Relaxed surfaces of MnPt3 (Pm-3m)

Miller indices refer to the conventional cell with roughly a = 3.9 Å. A slab's termination, or an adsorbate's site, needn't be the most stable one. Unless it was free, the lattice is the bulk crystal's, which may come from another functional.

A (221) slab (16 Mn and 48 Pt atoms, net moment 77.5 μB), relaxed in r2SCAN:
64
Lattice="5.528 0 0 0 16.5839 0 0 0 24.7037" pbc="T T F"
Pt 1.406 1.242 7.267
Pt 4.122 1.242 7.267
Pt 0 15.571 7.85
Mn 2.764 15.596 7.813
Mn 0 7.332 7.85
Pt 2.764 7.283 7.937
Pt 1.385 5.064 8.448
Pt 4.143 5.064 8.448
Pt 1.371 13.367 8.494
Pt 4.157 13.367 8.494
Pt 0 2.798 9.048
Mn 2.764 2.775 9.018
Mn 0 11.067 9.03
Pt 2.764 11.085 9.088
Pt 1.374 8.83 9.628
Pt 4.154 8.83 9.628
Pt 1.378 0.474 9.816
Pt 4.15 0.474 9.816
Mn 2.764 6.449 10.393
Pt 0 6.476 10.402
Mn 0 14.73 10.416
Pt 2.764 14.749 10.469
Pt 1.378 4.129 11.047
Pt 4.15 4.129 11.047
Pt 1.384 12.439 11.078
Pt 4.144 12.439 11.078
Mn 2.764 10.124 11.637
Mn 0 1.86 11.712
Pt 2.764 1.851 11.726
Pt 0 10.136 11.656
Pt 1.375 7.834 12.319
Pt 4.153 7.834 12.319
Pt 1.375 16.121 12.384
Pt 4.153 16.121 12.384
Mn 0 5.511 12.992
Pt 2.764 5.52 12.978
Pt 0 13.818 13.047
Mn 2.764 13.83 13.066
Pt 1.384 11.516 13.626
Pt 4.144 11.516 13.626
Pt 1.378 3.242 13.657
Pt 4.15 3.242 13.657
Pt 2.764 9.206 14.235
Pt 0 0.894 14.302
Mn 2.764 0.921 14.311
Mn 0 9.224 14.287
Pt 1.378 6.897 14.887
Pt 4.15 6.897 14.887
Pt 1.374 15.124 15.076
Pt 4.154 15.124 15.076
Pt 2.764 12.87 15.616
Pt 0 4.572 15.656
Mn 2.764 4.596 15.686
Mn 0 12.887 15.674
Pt 1.371 10.588 16.21
Pt 4.157 10.588 16.21
Pt 1.385 2.307 16.256
Pt 4.143 2.307 16.256
Pt 2.764 0.087 16.767
Mn 0 0.038 16.853
Pt 0 8.383 16.854
Mn 2.764 8.359 16.891
Pt 1.406 6.129 17.437
Pt 4.122 6.129 17.437
